Relaxed structures from a DFT study of one Pd atom on free-standing pristine monolayer 1H-MoSe2

They can include metastable forms and reference structures, such as a clean host or a free molecule. Learned potentials proposed many of the starting structures, and made any amorphous part.

A slab (Mo27PdSe54), relaxed in r2SCAN+rVV10:
82
Lattice="14.8664 8.5831 0 -14.8664 8.5831 0 0 0 17" pbc="T T F"
Se 1.644 0.95 6.192
Se -3.304 3.807 6.175
Se -0.002 3.806 6.175
Se 3.301 3.809 6.165
Se 6.61 3.817 6.163
Se -8.261 6.674 6.156
Se -4.955 6.676 6.155
Se -1.653 6.671 6.162
Se 1.649 6.676 6.155
Se 4.955 6.674 6.156
Se 8.266 6.679 6.176
Se -9.917 9.538 6.165
Se -6.61 9.539 6.156
Se -3.301 9.541 6.165
Se -0.005 9.541 6.164
Se 3.304 9.538 6.156
Se 6.611 9.538 6.165
Se 9.917 9.533 6.192
Se -4.95 12.403 6.176
Se -1.653 12.406 6.192
Se 1.644 12.403 6.176
Se 4.95 12.4 6.162
Se 8.259 12.392 6.165
Se 3.295 15.262 6.176
Se 11.593 6.694 6.267
Se 13.214 9.501 6.267
Se -0.032 15.277 6.267
Mo 3.306 1.909 7.834
Mo -8.26 4.769 7.817
Mo -4.96 4.776 7.82
Mo -1.653 4.773 7.83
Mo 1.654 4.776 7.821
Mo 4.954 4.769 7.818
Mo 8.254 4.766 7.831
Mo -9.904 7.629 7.821
Mo -6.609 7.629 7.812
Mo -3.306 7.63 7.817
Mo 0 7.629 7.817
Mo 3.303 7.629 7.812
Mo 6.598 7.629 7.821
Mo -8.26 10.49 7.818
Mo -4.962 10.484 7.821
Mo -1.653 10.487 7.834
Mo 1.656 10.484 7.821
Mo 4.954 10.49 7.817
Mo 8.255 10.492 7.834
Mo 3.306 13.349 7.831
Mo -3.323 1.927 7.861
Mo 0.017 1.927 7.861
Mo -13.19 7.635 7.862
Mo 9.884 7.635 7.862
Mo -3.313 13.326 7.862
Mo 0.007 13.326 7.861
Mo 13.213 7.63 7.966
Se 1.668 0.964 9.512
Se -6.613 3.823 9.481
Se 3.307 3.823 9.481
Se 6.598 3.81 9.48
Se -3.318 3.851 9.496
Se 0.012 3.851 9.496
Se -11.526 6.669 9.497
Se -8.251 6.675 9.475
Se -4.96 6.684 9.475
Se -1.653 6.685 9.479
Se 1.655 6.684 9.475
Se 4.946 6.675 9.475
Se 8.22 6.67 9.497
Se -9.903 9.536 9.481
Se -6.613 9.529 9.475
Se -3.31 9.529 9.481
Se 0.004 9.529 9.481
Se 3.307 9.529 9.475
Se 6.597 9.536 9.481
Se 9.892 9.547 9.511
Se -4.981 12.368 9.497
Se -1.653 12.377 9.511
Se 1.675 12.368 9.497
Se 4.962 12.393 9.479
Se -1.653 1.107 9.579
Se 11.43 6.6 9.58
Se 0.13 15.183 9.58
Pd 13.214 7.632 10.845

A slab (Mo27PdSe54), relaxed in r2SCAN+rVV10:
82
Lattice="14.8664 8.5831 0 -14.8664 8.5831 0 0 0 17" pbc="T T F"
Se -1.655 0.955 6.043
Se 1.652 0.955 6.043
Se -6.612 3.817 6.02
Se -3.307 3.819 6.021
Se -0.001 3.81 6.031
Se 3.305 3.819 6.021
Se 6.609 3.817 6.021
Se -11.569 6.679 6.031
Se -8.265 6.678 6.023
Se -4.959 6.678 6.019
Se -1.653 6.671 6.023
Se 1.651 6.671 6.023
Se 4.957 6.678 6.019
Se 8.262 6.678 6.023
Se 11.566 6.679 6.031
Se -9.907 9.537 6.021
Se -6.606 9.538 6.019
Se -3.306 9.534 6.018
Se -0.001 9.533 6.02
Se 3.303 9.534 6.019
Se 6.603 9.538 6.019
Se 9.905 9.537 6.021
Se -4.953 12.401 6.023
Se -1.656 12.394 6.02
Se 1.653 12.394 6.02
Se 4.95 12.401 6.022
Se -0.002 15.258 6.042
Mo -3.322 1.917 7.678
Mo -0.001 1.912 7.697
Mo 3.32 1.917 7.678
Mo -8.263 4.77 7.679
Mo -4.96 4.773 7.678
Mo -1.653 4.767 7.685
Mo 1.651 4.767 7.685
Mo 4.958 4.773 7.678
Mo 8.26 4.77 7.68
Mo -13.213 7.628 7.696
Mo -9.913 7.631 7.685
Mo -6.609 7.632 7.678
Mo -3.306 7.628 7.678
Mo -0.001 7.627 7.679
Mo 3.304 7.628 7.678
Mo 6.607 7.632 7.679
Mo 9.911 7.631 7.685
Mo 13.21 7.628 7.697
Mo -8.255 10.491 7.678
Mo -4.955 10.49 7.678
Mo -1.655 10.485 7.677
Mo 1.653 10.486 7.677
Mo 4.952 10.49 7.678
Mo 8.252 10.491 7.678
Mo -0.001 13.332 7.677
Mo -3.304 13.352 7.684
Mo 3.301 13.352 7.684
Se -6.611 3.817 9.335
Se -3.313 3.821 9.339
Se 3.31 3.821 9.339
Se 6.609 3.816 9.336
Se -11.561 6.674 9.349
Se -8.259 6.677 9.338
Se -4.959 6.678 9.336
Se -1.654 6.677 9.338
Se 1.652 6.677 9.339
Se 4.956 6.678 9.337
Se 8.257 6.676 9.339
Se -9.903 9.54 9.339
Se -6.605 9.538 9.336
Se -3.305 9.534 9.336
Se -0.001 9.534 9.335
Se 3.303 9.534 9.336
Se 6.603 9.538 9.337
Se 9.9 9.541 9.339
Se -4.956 12.397 9.338
Se -1.654 12.388 9.338
Se 1.652 12.388 9.338
Se 4.954 12.397 9.338
Se -1.666 0.961 9.368
Se 1.663 0.961 9.368
Se -0.001 3.819 9.35
Se 11.558 6.674 9.35
Se -0.001 15.243 9.367
Pd 14.865 8.581 10.982

A slab (Mo27PdSe54), relaxed in r2SCAN+rVV10:
82
Lattice="14.8664 8.5831 0 -14.8664 8.5831 0 0 0 17" pbc="T T F"
Se 1.628 0.967 6.036
Se -6.631 3.828 6.022
Se -3.328 3.828 6.02
Se -0.024 3.832 6.018
Se 3.283 3.824 6.026
Se 6.589 3.831 6.019
Se -8.283 6.689 6.027
Se -4.98 6.689 6.022
Se -1.675 6.69 6.019
Se 1.631 6.684 6.022
Se 4.934 6.684 6.022
Se 8.24 6.689 6.019
Se 11.544 6.689 6.022
Se -9.93 9.55 6.036
Se -6.623 9.549 6.02
Se -3.322 9.549 6.019
Se -0.022 9.546 6.019
Se 3.282 9.545 6.02
Se 6.587 9.546 6.019
Se 9.887 9.549 6.019
Se 13.187 9.548 6.018
Se -4.974 12.411 6.02
Se -1.67 12.411 6.022
Se 1.628 12.404 6.018
Se 4.937 12.404 6.018
Se -0.019 15.272 6.026
Se 3.283 15.268 6.036
Mo -0.038 1.929 7.674
Mo 3.283 1.923 7.689
Mo -8.282 4.781 7.682
Mo -4.979 4.781 7.679
Mo -1.676 4.784 7.677
Mo 1.63 4.779 7.682
Mo 4.934 4.779 7.683
Mo 8.241 4.784 7.678
Mo -9.929 7.639 7.689
Mo -6.63 7.642 7.683
Mo -3.325 7.643 7.678
Mo -0.023 7.64 7.678
Mo 3.283 7.639 7.679
Mo 6.587 7.64 7.678
Mo 9.89 7.643 7.678
Mo 13.195 7.642 7.682
Mo -8.265 10.511 7.676
Mo -4.972 10.503 7.678
Mo -1.671 10.502 7.678
Mo 1.628 10.497 7.677
Mo 4.936 10.497 7.677
Mo 8.236 10.502 7.678
Mo 11.536 10.502 7.677
Mo 3.283 13.344 7.674
Mo -3.323 13.364 7.679
Mo -0.02 13.364 7.682
Mo 1.627 16.222 7.689
Se -6.629 3.826 9.338
Se -3.327 3.827 9.335
Se -0.028 3.831 9.336
Se 3.282 3.829 9.345
Se 6.593 3.831 9.337
Se -8.279 6.686 9.345
Se -4.976 6.688 9.338
Se -1.675 6.689 9.337
Se 1.63 6.687 9.337
Se 4.935 6.688 9.338
Se 8.24 6.689 9.337
Se 11.542 6.688 9.337
Se -3.322 9.549 9.337
Se -0.021 9.546 9.337
Se 3.282 9.546 9.335
Se 6.587 9.546 9.336
Se 9.888 9.549 9.336
Se -6.621 9.552 9.338
Se 13.186 9.552 9.336
Se -4.974 12.411 9.336
Se -1.672 12.409 9.337
Se 1.63 12.401 9.337
Se 4.935 12.401 9.337
Se -0.023 15.269 9.345
Se 1.621 0.971 9.36
Se -9.924 9.553 9.362
Se 3.282 15.259 9.361
Pd -11.589 8.592 10.982

A slab (Mo27PdSe54), relaxed in r2SCAN+rVV10:
82
Lattice="14.8664 8.5831 0 -14.8664 8.5831 0 0 0 17" pbc="T T F"
Se -8.032 6.529 6.742
Se 1.591 1.142 6.819
Se -3.292 3.815 6.844
Se -0.049 3.956 6.797
Se 3.265 3.981 6.757
Se 8.179 6.626 6.831
Se 11.391 6.599 6.783
Se -4.894 6.652 6.837
Se -1.662 6.736 6.827
Se 4.928 6.701 6.838
Se 1.618 6.753 6.84
Se -6.643 9.5 6.841
Se -3.339 9.543 6.834
Se 6.611 9.501 6.829
Se 9.891 9.479 6.842
Se -0.024 9.582 6.846
Se 3.303 9.55 6.84
Se 5.028 12.337 6.844
Se 8.33 12.311 6.833
Se -8.326 12.351 6.844
Se -5.032 12.356 6.846
Se -1.732 12.38 6.818
Se 1.65 12.401 6.845
Se 3.501 15.139 6.812
Se -10.003 9.436 6.919
Se 13.141 9.539 6.877
Se -0.173 15.171 6.887
Mo -0.102 2.155 8.501
Mo 3.251 2.253 8.501
Mo -4.925 4.742 8.5
Mo 8.179 4.729 8.5
Mo -1.66 4.849 8.501
Mo 4.91 4.798 8.5
Mo 1.616 4.852 8.501
Mo -9.537 7.313 8.5
Mo 12.913 7.525 8.501
Mo -6.543 7.577 8.5
Mo -3.296 7.65 8.5
Mo 6.576 7.614 8.5
Mo 9.82 7.553 8.5
Mo -0.031 7.685 8.5
Mo 3.282 7.659 8.5
Mo -11.815 8.314 8.501
Mo -8.291 10.446 8.5
Mo 8.265 10.425 8.5
Mo -5.004 10.454 8.5
Mo -1.71 10.505 8.5
Mo 1.654 10.507 8.5
Mo 4.988 10.452 8.5
Mo 11.517 10.485 8.501
Mo -0.066 13.213 8.501
Mo -3.391 13.327 8.5
Mo 3.365 13.256 8.5
Mo 6.724 13.275 8.5
Pd 0.617 16.73 8.502
Se -10.002 9.436 10.082
Se 13.141 9.539 10.125
Se -0.175 15.17 10.116
Se 1.592 1.143 10.184
Se -3.292 3.815 10.157
Se -0.049 3.957 10.205
Se 3.265 3.981 10.245
Se 8.179 6.625 10.169
Se 11.391 6.599 10.218
Se -4.894 6.652 10.164
Se -1.663 6.736 10.174
Se 4.928 6.701 10.163
Se 1.618 6.754 10.161
Se -6.643 9.5 10.16
Se -3.339 9.543 10.166
Se 6.611 9.501 10.171
Se 9.891 9.479 10.159
Se -0.024 9.582 10.154
Se 3.303 9.551 10.161
Se 5.028 12.337 10.157
Se 8.33 12.311 10.167
Se -8.326 12.351 10.157
Se -5.032 12.356 10.155
Se -1.732 12.379 10.182
Se 1.65 12.401 10.156
Se 3.502 15.138 10.189
Se -8.032 6.529 10.258

A slab (Mo27PdSe54), relaxed in r2SCAN+rVV10:
82
Lattice="14.8664 8.5831 0 -14.8664 8.5831 0 0 0 17" pbc="T T F"
Se -1.65 0.952 6.191
Se -6.617 3.82 6.162
Se -3.308 3.812 6.165
Se -0.004 3.809 6.176
Se 3.297 3.809 6.177
Se 6.6 3.812 6.165
Se -8.273 6.681 6.176
Se -4.962 6.677 6.155
Se -1.656 6.678 6.156
Se 1.646 6.673 6.162
Se 4.948 6.678 6.156
Se 8.254 6.676 6.155
Se 11.564 6.681 6.175
Se -9.924 9.535 6.192
Se -6.619 9.541 6.165
Se -3.311 9.54 6.155
Se -0.002 9.543 6.164
Se 3.294 9.543 6.164
Se 6.603 9.541 6.155
Se 9.91 9.541 6.164
Se -4.958 12.402 6.162
Se -1.652 12.405 6.175
Se 1.646 12.408 6.191
Se 4.943 12.406 6.175
Se -11.599 6.697 6.267
Se -13.22 9.504 6.267
Se 0.024 15.279 6.265
Mo -3.312 1.911 7.833
Mo -8.261 4.769 7.831
Mo -4.961 4.772 7.817
Mo -1.661 4.778 7.821
Mo 1.646 4.775 7.831
Mo 4.953 4.779 7.821
Mo 8.253 4.771 7.817
Mo -6.605 7.631 7.821
Mo -3.31 7.632 7.812
Mo -0.006 7.632 7.817
Mo 3.299 7.632 7.817
Mo 6.601 7.632 7.812
Mo 9.897 7.631 7.82
Mo -8.262 10.495 7.834
Mo -4.961 10.492 7.817
Mo -1.663 10.486 7.82
Mo 1.646 10.49 7.833
Mo 4.955 10.487 7.821
Mo 8.253 10.492 7.817
Mo -3.314 13.352 7.83
Mo -0.023 1.93 7.861
Mo 3.316 1.929 7.862
Mo -9.891 7.638 7.861
Mo 13.183 7.637 7.86
Mo -0.014 13.328 7.86
Mo 3.306 13.329 7.861
Mo 1.644 16.214 7.965
Se -1.675 0.966 9.51
Se -6.605 3.813 9.479
Se -3.313 3.825 9.481
Se 6.606 3.826 9.481
Se -0.019 3.853 9.497
Se 3.311 3.853 9.497
Se -8.228 6.672 9.497
Se -4.952 6.678 9.475
Se -1.661 6.686 9.474
Se 1.646 6.687 9.479
Se 4.954 6.686 9.475
Se 8.245 6.678 9.475
Se 11.519 6.672 9.495
Se -9.899 9.549 9.512
Se -6.603 9.539 9.481
Se -3.314 9.532 9.474
Se -0.011 9.531 9.48
Se 3.303 9.532 9.48
Se 6.606 9.532 9.475
Se 9.896 9.539 9.481
Se -4.969 12.396 9.479
Se -1.682 12.37 9.495
Se 1.646 12.38 9.51
Se 4.974 12.371 9.496
Se 1.646 1.107 9.579
Se -11.439 6.603 9.579
Se -0.139 15.184 9.577
Pd 1.641 16.212 10.845
